Relaxed structures from a DFT study of atomic O adsorbed on bare Ta(110)

They can include metastable forms and reference structures, such as a clean host or a free molecule. Learned potentials proposed many of the starting structures, and made any amorphous part.

A slab (OTa64), relaxed in rev-vdW-DF2 with the first 32 atoms held:
65
Lattice="11.4314 0 0 -3.8105 10.7776 0 0 0 24.0456" pbc="T T F"
Ta 0.953 1.348 5.009
Ta 3.81 1.348 5.009
Ta 6.669 1.348 5.009
Ta 9.526 1.348 5.009
Ta 0 4.042 5.009
Ta 2.857 4.042 5.009
Ta 5.716 4.042 5.009
Ta 8.573 4.042 5.009
Ta -0.953 6.736 5.009
Ta 1.906 6.736 5.009
Ta 4.763 6.736 5.009
Ta 7.621 6.736 5.009
Ta -1.906 9.43 5.009
Ta 0.953 9.43 5.009
Ta 3.81 9.43 5.009
Ta 6.669 9.43 5.009
Ta 0 0 7.343
Ta 2.857 0 7.343
Ta 5.716 0 7.343
Ta 8.573 0 7.343
Ta -0.953 2.694 7.343
Ta 1.906 2.694 7.343
Ta 4.763 2.694 7.343
Ta 7.621 2.694 7.343
Ta -1.906 5.389 7.343
Ta 0.953 5.389 7.343
Ta 3.81 5.389 7.343
Ta 6.669 5.389 7.343
Ta -2.857 8.083 7.343
Ta 0 8.083 7.343
Ta 2.857 8.083 7.343
Ta 5.716 8.083 7.343
Ta 6.66 1.346 9.665
Ta 9.518 1.349 9.666
Ta 0.94 1.356 9.695
Ta 3.789 1.351 9.692
Ta -0.005 4.048 9.666
Ta 5.72 4.034 9.656
Ta 8.576 4.04 9.661
Ta 2.856 4.052 9.661
Ta -0.954 6.743 9.666
Ta 1.897 6.738 9.673
Ta 4.765 6.734 9.66
Ta 7.629 6.734 9.657
Ta -1.916 9.448 9.692
Ta 0.945 9.436 9.664
Ta 3.805 9.437 9.672
Ta 6.659 9.429 9.661
Ta 11.319 0.018 11.931
Ta 4.742 2.712 11.882
Ta 7.608 2.668 11.891
Ta 10.434 2.726 11.914
Ta 1.852 2.794 11.93
Ta -1.885 5.41 11.891
Ta 0.957 5.404 11.92
Ta 3.842 5.381 11.903
Ta 6.692 5.372 11.893
Ta 2.928 8.034 11.873
Ta 5.734 8.057 11.903
Ta 8.551 8.098 11.883
Ta 4.75 10.769 11.919
Ta 2.676 0.128 11.985
Ta 0.002 8.156 11.977
Ta 1.839 10.753 11.975
O 0.333 9.87 13.038

A slab (OTa64), relaxed in vdW-DF2 with the first 32 atoms held:
65
Lattice="11.7143 0 0 -3.9048 11.0444 0 0 0 24.6408" pbc="T T F"
Ta 0.976 1.381 5.133
Ta 3.905 1.381 5.133
Ta 6.834 1.381 5.133
Ta 9.762 1.381 5.133
Ta 0 4.142 5.133
Ta 2.928 4.142 5.133
Ta 5.857 4.142 5.133
Ta 8.786 4.142 5.133
Ta -0.976 6.902 5.133
Ta 1.953 6.902 5.133
Ta 4.881 6.902 5.133
Ta 7.809 6.902 5.133
Ta -1.953 9.663 5.133
Ta 0.976 9.663 5.133
Ta 3.905 9.663 5.133
Ta 6.834 9.663 5.133
Ta 0 0 7.525
Ta 2.928 0 7.525
Ta 5.857 0 7.525
Ta 8.786 0 7.525
Ta -0.976 2.761 7.525
Ta 1.953 2.761 7.525
Ta 4.881 2.761 7.525
Ta 7.809 2.761 7.525
Ta -1.953 5.523 7.525
Ta 0.976 5.523 7.525
Ta 3.905 5.523 7.525
Ta 6.834 5.523 7.525
Ta -2.928 8.283 7.525
Ta 0 8.283 7.525
Ta 2.928 8.283 7.525
Ta 5.857 8.283 7.525
Ta 0.962 1.391 9.938
Ta 3.883 1.383 9.934
Ta 6.826 1.381 9.902
Ta 9.751 1.382 9.907
Ta 5.862 4.135 9.894
Ta 8.789 4.14 9.903
Ta -0.006 4.151 9.907
Ta 2.927 4.154 9.898
Ta -0.978 6.909 9.903
Ta 1.944 6.904 9.909
Ta 4.883 6.901 9.898
Ta 7.818 6.9 9.895
Ta -1.963 9.683 9.934
Ta 0.97 9.669 9.895
Ta 3.9 9.671 9.908
Ta 6.822 9.662 9.898
Ta 11.589 0.013 12.221
Ta 7.794 2.728 12.182
Ta 4.862 2.782 12.172
Ta 10.69 2.795 12.202
Ta 1.899 2.876 12.22
Ta -1.927 5.548 12.182
Ta 3.94 5.514 12.192
Ta 6.86 5.503 12.184
Ta 0.98 5.553 12.212
Ta 3.004 8.231 12.159
Ta 5.877 8.254 12.192
Ta 8.76 8.295 12.173
Ta 4.853 11.03 12.211
Ta 2.716 0.15 12.271
Ta -0.001 8.359 12.266
Ta 1.882 11.021 12.264
O 0.314 10.133 13.315

A slab (OTa64), relaxed in RPBE with the first 32 atoms held:
65
Lattice="11.5683 0 0 -3.8561 10.9067 0 0 0 24.3336" pbc="T T F"
Ta 0.964 1.364 5.069
Ta 3.856 1.364 5.069
Ta 6.748 1.364 5.069
Ta 9.64 1.364 5.069
Ta 0 4.09 5.069
Ta 2.892 4.09 5.069
Ta 5.784 4.09 5.069
Ta 8.676 4.09 5.069
Ta -0.964 6.816 5.069
Ta 1.928 6.816 5.069
Ta 4.82 6.816 5.069
Ta 7.712 6.816 5.069
Ta -1.928 9.543 5.069
Ta 0.964 9.543 5.069
Ta 3.856 9.543 5.069
Ta 6.748 9.543 5.069
Ta 0 0 7.431
Ta 2.892 0 7.431
Ta 5.784 0 7.431
Ta 8.676 0 7.431
Ta -0.964 2.726 7.431
Ta 1.928 2.726 7.431
Ta 4.82 2.726 7.431
Ta 7.712 2.726 7.431
Ta -1.928 5.454 7.431
Ta 0.964 5.454 7.431
Ta 3.856 5.454 7.431
Ta 6.748 5.454 7.431
Ta -2.892 8.18 7.431
Ta 0 8.18 7.431
Ta 2.892 8.18 7.431
Ta 5.784 8.18 7.431
Ta 0.952 1.372 9.813
Ta 3.836 1.369 9.805
Ta 6.737 1.363 9.784
Ta 9.63 1.366 9.786
Ta -0.007 4.099 9.786
Ta 2.888 4.101 9.778
Ta 5.789 4.084 9.772
Ta 8.678 4.089 9.78
Ta -0.967 6.826 9.784
Ta 1.92 6.818 9.785
Ta 4.821 6.815 9.777
Ta 7.719 6.814 9.773
Ta 0.955 9.55 9.774
Ta 3.851 9.55 9.784
Ta 6.737 9.543 9.778
Ta -1.94 9.56 9.805
Ta 4.797 2.749 12.015
Ta 7.698 2.7 12.027
Ta 3.884 5.446 12.039
Ta 6.772 5.437 12.029
Ta -1.908 5.476 12.027
Ta 2.964 8.129 12
Ta 5.8 8.157 12.039
Ta 8.647 8.195 12.016
Ta 11.455 0.019 12.065
Ta 2.708 0.129 12.117
Ta 1.873 2.828 12.064
Ta 10.559 2.759 12.05
Ta 0.968 5.479 12.055
Ta -0.004 8.268 12.116
Ta 1.846 10.882 12.114
Ta 4.797 10.894 12.054
O 0.326 9.995 13.187
